Relaxed structures from a DFT study of Si3H8 adsorbed on Si-terminated C54-TiSi2(111)

They can include metastable forms and reference structures, such as a clean host or a free molecule. Learned potentials proposed many of the starting structures, and made any amorphous part.

A slab (H8Si51Ti24), relaxed in rev-vdW-DF2 with the first 30 atoms held:
83
Lattice="11.8869 0 0 -3.2621 11.4608 0 0 0 25" pbc="T T F"
Si 0.07 2.651 6
Si 6.014 2.651 6
Si 2.945 6.471 6
Si 8.889 6.471 6
Si -0.123 10.292 6
Si 5.82 10.292 6
Si 3.042 1.896 6.934
Si 8.986 1.896 6.934
Si -0.026 5.716 6.934
Si 5.917 5.716 6.934
Si 2.849 9.536 6.934
Si 8.792 9.536 6.934
Ti 5.072 0.384 7.256
Ti 11.016 0.384 7.256
Ti 2.004 4.204 7.256
Ti 7.947 4.204 7.256
Ti -1.065 8.024 7.256
Ti 4.879 8.024 7.256
Ti -0.968 3.448 8.19
Ti 4.975 3.448 8.19
Ti 1.907 7.269 8.19
Ti 7.85 7.269 8.19
Ti -1.162 11.089 8.19
Ti 4.782 11.089 8.19
Si 1.062 1.936 8.512
Si 7.005 1.936 8.512
Si 3.937 5.757 8.512
Si 9.88 5.757 8.512
Si 0.868 9.577 8.512
Si 6.812 9.577 8.512
Si 3.992 1.212 9.447
Si 6.852 5.043 9.45
Si 9.914 1.226 9.455
Si 0.922 5.035 9.458
Si 3.794 8.85 9.451
Si -2.144 8.853 9.46
Si 2.924 3.459 9.72
Si -0.147 7.275 9.735
Si 5.794 7.278 9.735
Si 2.717 11.091 9.721
Si 8.653 11.102 9.735
Si 8.851 3.48 9.784
Si -0.042 2.693 10.478
Si 5.899 2.728 10.514
Si 2.826 6.527 10.543
Si 8.766 6.506 10.524
Si -0.236 10.347 10.54
Si 5.699 10.354 10.505
Ti 1.993 1.191 11.128
Ti 7.898 1.166 11.107
Ti 4.857 5.006 11.128
Ti 1.793 8.826 11.123
Ti 7.728 8.816 11.129
Ti -1.07 4.998 11.19
Ti 4.905 0.446 11.876
Ti 1.898 4.327 11.858
Ti -1.176 8.113 11.887
Ti 4.711 8.086 11.886
Ti 10.889 0.454 11.989
Ti 7.787 4.265 12.014
Si -2.321 10.376 12.202
Si 3.775 2.757 12.264
Si 0.739 6.586 12.274
Si 6.657 6.585 12.256
Si 3.588 10.397 12.261
Si 9.653 2.645 12.484
Si 6.089 2.534 12.842
Si 0.256 2.714 12.78
Si 5.911 10.213 12.832
Si 3.074 6.459 12.913
Si 9 6.56 12.856
Si -0.002 10.268 12.915
H 11.331 0.166 13.81
H 7.584 4.497 13.918
Si 10.365 1.307 14.472
Si 8.739 3.574 14.497
H 9.627 4.533 15.223
H 9.363 0.498 15.26
H 7.929 2.776 15.474
H 1.412 1.617 15.727
H 0.167 3.704 15.947
Si 0.067 2.217 15.987
H -0.384 1.812 17.358

A slab (H8Si51Ti24), relaxed in rev-vdW-DF2 with the first 30 atoms held:
83
Lattice="11.8869 0 0 -3.2621 11.4608 0 0 0 25" pbc="T T F"
Si 0.07 2.651 6
Si 6.014 2.651 6
Si 2.945 6.471 6
Si 8.889 6.471 6
Si -0.123 10.292 6
Si 5.82 10.292 6
Si 3.042 1.896 6.934
Si 8.986 1.896 6.934
Si -0.026 5.716 6.934
Si 5.917 5.716 6.934
Si 2.849 9.536 6.934
Si 8.792 9.536 6.934
Ti 5.072 0.384 7.256
Ti 11.016 0.384 7.256
Ti 2.004 4.204 7.256
Ti 7.947 4.204 7.256
Ti -1.065 8.024 7.256
Ti 4.879 8.024 7.256
Ti -0.968 3.448 8.19
Ti 4.975 3.448 8.19
Ti 1.907 7.269 8.19
Ti 7.85 7.269 8.19
Ti -1.162 11.089 8.19
Ti 4.782 11.089 8.19
Si 1.062 1.936 8.512
Si 7.005 1.936 8.512
Si 3.937 5.757 8.512
Si 9.88 5.757 8.512
Si 0.868 9.577 8.512
Si 6.812 9.577 8.512
Si -2.169 8.877 9.438
Si 3.803 8.857 9.448
Si 3.992 1.212 9.454
Si 9.918 1.225 9.451
Si 0.926 5.028 9.457
Si 6.861 5.026 9.453
Si 2.925 3.456 9.732
Si 8.856 3.456 9.735
Si -0.176 7.277 9.726
Si 5.798 7.275 9.725
Si 2.726 11.103 9.727
Si 8.656 11.122 9.745
Si -0.055 2.677 10.53
Si 5.887 2.697 10.548
Si 2.865 6.538 10.529
Si 8.771 6.539 10.521
Si -0.232 10.341 10.527
Si 5.698 10.358 10.509
Ti 1.998 1.186 11.145
Ti 7.93 1.183 11.136
Ti -1.096 4.987 11.112
Ti 4.868 5.006 11.135
Ti 1.809 8.828 11.122
Ti 7.721 8.823 11.132
Ti 4.934 0.467 11.885
Ti 1.896 4.281 11.89
Ti 7.785 4.263 11.899
Ti 4.717 8.088 11.875
Ti 10.891 0.443 12.004
Ti -1.179 8.065 11.985
Si 0.761 6.532 12.153
Si -2.305 10.356 12.161
Si 3.814 2.75 12.272
Si 9.731 2.754 12.269
Si 6.68 6.582 12.258
Si 3.585 10.394 12.275
Si 5.901 10.207 12.837
Si 6.146 2.612 12.915
Si 0.171 2.744 12.871
Si 3.071 6.44 12.906
Si 9.001 6.387 12.853
Si 0.028 10.288 12.876
H -0.18 7.39 13.39
H 10.861 0.285 13.968
Si -1.377 7.991 14.712
H 1.293 0.675 14.938
Si 11.856 0.013 15.115
H 7.354 8.597 15.103
H -1.411 6.645 15.393
H -0.214 8.707 15.367
Si 8.658 9.165 15.579
H 11.118 0.748 16.195
H 8.675 9.083 17.079

A slab (H8Si51Ti24), relaxed in rev-vdW-DF2 with the first 30 atoms held:
83
Lattice="11.8869 0 0 -3.2621 11.4608 0 0 0 25" pbc="T T F"
Si 0.07 2.651 6
Si 6.014 2.651 6
Si 2.945 6.471 6
Si 8.889 6.471 6
Si -0.123 10.292 6
Si 5.82 10.292 6
Si 3.042 1.896 6.934
Si 8.986 1.896 6.934
Si -0.026 5.716 6.934
Si 5.917 5.716 6.934
Si 2.849 9.536 6.934
Si 8.792 9.536 6.934
Ti 5.072 0.384 7.256
Ti 11.016 0.384 7.256
Ti 2.004 4.204 7.256
Ti 7.947 4.204 7.256
Ti -1.065 8.024 7.256
Ti 4.879 8.024 7.256
Ti -0.968 3.448 8.19
Ti 4.975 3.448 8.19
Ti 1.907 7.269 8.19
Ti 7.85 7.269 8.19
Ti -1.162 11.089 8.19
Ti 4.782 11.089 8.19
Si 1.062 1.936 8.512
Si 7.005 1.936 8.512
Si 3.937 5.757 8.512
Si 9.88 5.757 8.512
Si 0.868 9.577 8.512
Si 6.812 9.577 8.512
Si 3.978 1.231 9.443
Si 9.942 1.216 9.451
Si 0.925 5.033 9.456
Si 6.869 5.029 9.459
Si -2.15 8.845 9.455
Si 3.803 8.85 9.459
Si 2.919 3.467 9.733
Si 8.863 3.456 9.728
Si -0.157 7.269 9.727
Si 5.8 7.276 9.74
Si 2.701 11.097 9.729
Si 8.678 11.099 9.735
Si -0.055 2.705 10.537
Si 5.89 2.686 10.533
Si 2.829 6.511 10.544
Si 8.76 6.52 10.548
Si -0.243 10.362 10.52
Si 5.746 10.363 10.524
Ti 1.981 1.189 11.133
Ti 7.951 1.189 11.126
Ti -1.079 5.006 11.121
Ti 4.869 4.995 11.142
Ti 1.777 8.81 11.105
Ti 7.747 8.829 11.147
Ti 10.868 0.457 11.886
Ti 1.854 4.269 11.898
Ti 7.818 4.279 11.891
Ti -1.215 8.081 11.9
Ti 4.746 8.08 11.905
Ti 4.946 0.44 11.978
Si 3.803 2.743 12.236
Si 3.62 10.351 12.163
Si 9.753 2.757 12.274
Si 0.74 6.565 12.25
Si 6.694 6.567 12.264
Si -2.317 10.408 12.273
Si 0.199 2.609 12.895
Si 6.136 2.671 12.884
Si 3.072 6.447 12.905
Si 9.03 6.428 12.914
Si 0.007 10.197 12.853
Si 5.932 10.261 12.895
H 2.706 11.198 13.368
Si 4.663 0.214 14.743
H 1.563 0.958 15.181
H 2.287 8.604 15.21
H 5.874 0.882 15.369
H 3.011 2.897 15.384
Si 2.886 1.437 15.69
H 0.006 8.996 15.932
Si 1.377 9.591 15.873
H 2.918 1.259 17.176
H 1.851 9.819 17.274

A slab (H8Si51Ti24), relaxed in rev-vdW-DF2 with the first 30 atoms held:
83
Lattice="11.8869 0 0 -3.2621 11.4608 0 0 0 25" pbc="T T F"
Si 0.07 2.651 6
Si 6.014 2.651 6
Si 2.945 6.471 6
Si 8.889 6.471 6
Si -0.123 10.292 6
Si 5.82 10.292 6
Si 3.042 1.896 6.934
Si 8.986 1.896 6.934
Si -0.026 5.716 6.934
Si 5.917 5.716 6.934
Si 2.849 9.536 6.934
Si 8.792 9.536 6.934
Ti 5.072 0.384 7.256
Ti 11.016 0.384 7.256
Ti 2.004 4.204 7.256
Ti 7.947 4.204 7.256
Ti -1.065 8.024 7.256
Ti 4.879 8.024 7.256
Ti -0.968 3.448 8.19
Ti 4.975 3.448 8.19
Ti 1.907 7.269 8.19
Ti 7.85 7.269 8.19
Ti -1.162 11.089 8.19
Ti 4.782 11.089 8.19
Si 1.062 1.936 8.512
Si 7.005 1.936 8.512
Si 3.937 5.757 8.512
Si 9.88 5.757 8.512
Si 0.868 9.577 8.512
Si 6.812 9.577 8.512
Si 9.9 1.213 9.441
Si 0.911 5.049 9.444
Si 6.873 5.037 9.45
Si 3.996 1.214 9.456
Si -2.148 8.854 9.46
Si 3.8 8.851 9.457
Si 2.896 3.459 9.727
Si 8.87 3.468 9.745
Si -0.148 7.285 9.74
Si 5.792 7.273 9.72
Si 2.73 11.102 9.741
Si 8.639 11.1 9.726
Si -0.078 2.702 10.47
Si 5.937 2.718 10.524
Si 2.819 6.501 10.536
Si -0.217 10.348 10.547
Si 5.695 10.349 10.52
Si 8.763 6.518 10.551
Ti 1.967 1.18 11.103
Ti -1.085 4.997 11.135
Ti 4.886 5.01 11.12
Ti 1.799 8.811 11.14
Ti 7.729 8.822 11.124
Ti 7.934 1.182 11.16
Ti 4.924 0.448 11.9
Ti 7.788 4.28 11.89
Ti -1.203 8.075 11.906
Ti 4.743 8.092 11.884
Ti 10.893 0.434 11.992
Ti 1.905 4.288 11.973
Si -2.288 10.362 12.148
Si 3.802 2.716 12.19
Si 9.735 2.775 12.297
Si 0.731 6.556 12.262
Si 6.689 6.58 12.264
Si 3.587 10.382 12.269
Si 0.179 2.663 12.769
Si 6.12 2.623 12.895
Si 9.024 6.432 12.913
Si 3.07 6.511 12.887
Si 0.019 10.244 12.916
Si 5.9 10.232 12.864
H 2.921 3.562 13.365
H 8.221 11.444 13.828
Si 1.321 4.108 14.67
H 0.06 4.832 15.061
Si 11.171 0.669 15.187
H 9.881 1.416 15.204
H 2.351 1.141 15.333
H 2.423 4.786 15.45
Si 1.171 1.98 15.728
H 7.766 10.91 16.05
H 1.174 2.118 17.223

A slab (H8Si51Ti24), relaxed in rev-vdW-DF2 with the first 30 atoms held:
83
Lattice="11.8869 0 0 -3.2621 11.4608 0 0 0 25" pbc="T T F"
Si 0.07 2.651 6
Si 6.014 2.651 6
Si 2.945 6.471 6
Si 8.889 6.471 6
Si -0.123 10.292 6
Si 5.82 10.292 6
Si 3.042 1.896 6.934
Si 8.986 1.896 6.934
Si -0.026 5.716 6.934
Si 5.917 5.716 6.934
Si 2.849 9.536 6.934
Si 8.792 9.536 6.934
Ti 5.072 0.384 7.256
Ti 11.016 0.384 7.256
Ti 2.004 4.204 7.256
Ti 7.947 4.204 7.256
Ti -1.065 8.024 7.256
Ti 4.879 8.024 7.256
Ti -0.968 3.448 8.19
Ti 4.975 3.448 8.19
Ti 1.907 7.269 8.19
Ti 7.85 7.269 8.19
Ti -1.162 11.089 8.19
Ti 4.782 11.089 8.19
Si 1.062 1.936 8.512
Si 7.005 1.936 8.512
Si 3.937 5.757 8.512
Si 9.88 5.757 8.512
Si 0.868 9.577 8.512
Si 6.812 9.577 8.512
Si 3.97 1.227 9.439
Si 0.929 5.045 9.439
Si 6.832 5.055 9.441
Si -2.144 8.843 9.448
Si 9.927 1.225 9.493
Si 3.802 8.867 9.466
Si 2.918 3.473 9.746
Si 8.836 3.47 9.724
Si -0.148 7.282 9.723
Si 5.794 7.296 9.746
Si 2.697 11.107 9.734
Si 8.667 11.086 9.726
Si 0.017 2.746 10.534
Si 5.894 2.669 10.486
Si 2.825 6.521 10.544
Si 8.759 6.505 10.536
Si -0.243 10.335 10.518
Si 5.723 10.395 10.555
Ti 1.968 1.142 11.085
Ti -1.062 5.034 11.108
Ti 1.789 8.828 11.127
Ti 7.739 8.812 11.118
Ti 4.855 4.979 11.158
Ti 7.938 1.249 11.383
Ti 10.923 0.442 11.896
Ti 1.808 4.306 11.887
Ti -1.209 8.083 11.882
Ti 4.739 8.088 11.913
Ti 4.903 0.445 11.967
Ti 7.862 4.254 11.992
Si 9.933 2.785 12.059
Si 3.641 10.371 12.159
Si 3.617 2.715 12.28
Si 0.736 6.597 12.272
Si 6.677 6.569 12.251
Si -2.34 10.355 12.261
Si 5.866 2.865 12.785
Si 0.32 2.523 12.918
Si 3.064 6.448 12.905
Si 9.017 6.474 12.889
Si -0.026 10.204 12.861
Si 6.015 10.209 12.911
H 7.957 0.998 13.3
H 5.585 0.057 13.723
H 8.196 4.121 13.848
Si 8.143 2.466 13.968
H 9.492 2.256 14.619
Si 4.914 0.63 15.026
H 3.567 1.268 14.975
Si 6.575 2.143 15.734
H 1.564 10.829 15.832
H 5.951 3.442 16.142
H 7.293 1.576 16.924
